Relaxed surfaces of Al2WC3 (Cmc21)

Miller indices refer to the conventional cell with roughly a = 9.7 Å, b = 5.6 Å, c = 5.3 Å. A slab's termination, or an adsorbate's site, needn't be the most stable one. Unless it was free, the lattice is the bulk crystal's, which may come from another functional.

A (310) slab (16 Al, 24 C and 8 W atoms), relaxed in r2SCAN:
48
Lattice="5.242 0 0 0 9.9835 0 0 0 27.9354" pbc="T T F"
C 4.746 9.121 8.589
C 0.866 9.068 8.777
W 2.897 9.211 9.192
C 0.524 2.507 9.269
Al 2.413 2.487 9.647
Al 2.175 5.883 9.692
W 0.056 0.815 9.988
Al 5.137 4.151 10.107
Al 5.116 7.482 10.092
C 3.147 4.221 10.224
C 3.134 7.491 10.197
C 3.264 0.846 10.28
C 0.515 0.841 11.93
C 0.507 7.503 12.043
Al 2.516 0.866 12.141
C 0.629 4.232 12.055
W 2.612 4.215 12.136
Al 2.54 7.573 12.099
Al 5.168 9.214 12.923
Al 5.2 2.473 12.952
C 3.149 2.595 13.019
W 5.228 5.901 12.998
C 3.237 5.877 13.054
C 3.152 9.19 13.097
C 0.531 5.949 14.838
C 0.528 2.56 14.916
W 2.607 9.238 14.938
C 0.616 9.262 14.881
Al 2.579 2.683 14.983
Al 2.547 5.925 15.012
W 5.233 0.941 15.799
Al 5.137 4.29 15.794
Al 5.161 7.566 15.836
C 3.25 0.923 15.881
C 3.129 7.636 15.893
C 3.136 4.314 16.006
C 0.526 0.934 17.711
C 0.643 4.31 17.655
C 0.513 7.648 17.738
Al 2.516 1.004 17.828
Al 2.495 7.657 17.844
W 2.677 4.341 17.948
Al 4.796 9.255 18.243
Al 5.034 2.668 18.288
C 3.145 2.648 18.667
W 0.276 5.928 18.743
C 3.487 6.07 19.159
C 2.125 6.018 19.346

A (010) slab (16 Al, 24 C and 8 W atoms), relaxed in r2SCAN:
48
Lattice="5.242 0 0 0 9.8185 0 0 0 24.4541" pbc="T T F"
W 0.055 4.909 7.317
C 3.237 1.6 7.492
C 3.479 4.909 7.517
C 3.237 8.219 7.492
Al 5.107 1.687 7.747
Al 5.107 8.131 7.747
W 2.662 0 8.333
C 0.633 3.379 8.345
C 0.633 6.44 8.345
C 0.653 0 8.363
Al 2.655 3.295 8.353
Al 2.655 6.524 8.353
W 0.004 0 10.306
C 3.284 0 10.311
Al 0.005 3.267 10.293
C 3.228 3.328 10.313
C 3.228 6.491 10.313
Al 0.005 6.551 10.293
C 0.587 1.591 11.239
C 0.587 8.228 11.239
Al 2.619 1.661 11.284
C 0.692 4.909 11.269
W 2.68 4.909 11.261
Al 2.619 8.158 11.284
C 3.208 1.591 13.215
Al 5.24 1.661 13.17
W 0.059 4.909 13.193
C 3.313 4.909 13.185
C 3.208 8.228 13.215
Al 5.24 8.158 13.17
C 0.662 0 14.143
W 2.625 0 14.148
C 0.607 3.328 14.141
C 0.607 6.491 14.141
Al 2.626 3.267 14.161
Al 2.626 6.551 14.161
W 0.041 0 16.121
C 3.274 0 16.091
Al 0.034 3.295 16.101
C 3.254 3.379 16.109
C 3.254 6.44 16.109
Al 0.034 6.524 16.101
Al 2.486 1.687 16.707
Al 2.486 8.131 16.707
C 0.858 4.909 16.937
C 0.616 1.6 16.962
C 0.616 8.219 16.962
W 2.676 4.909 17.137

A (001) slab (8 Al, 12 C and 4 W atoms), relaxed in r2SCAN with the first 12 atoms held:
24
Lattice="5.7007 0 0 2.7548 4.9908 0 0 0 23.282" pbc="T T F"
Al 3.275 0.844 9.991
Al 6.134 2.531 9.991
W 3.243 4.164 10.037
C 2.363 2.535 10.581
C 5.094 4.147 10.581
C 5.216 0.822 10.67
Al 2.321 2.46 12.612
Al 5.18 4.147 12.612
W 5.213 0.827 12.658
C 3.361 0.844 13.202
C 6.092 2.456 13.202
C 3.24 4.169 13.291
Al 2.348 2.492 7.791
Al 5.139 4.14 7.791
C 3.301 0.827 7.859
C 6.136 2.5 7.859
C 3.241 4.167 7.96
W 5.173 0.894 8.28
W 3.209 4.221 15.277
Al 3.248 0.926 15.351
Al 6.075 2.595 15.351
C 5.191 0.864 15.651
C 2.299 2.607 15.751
C 5.063 4.238 15.751
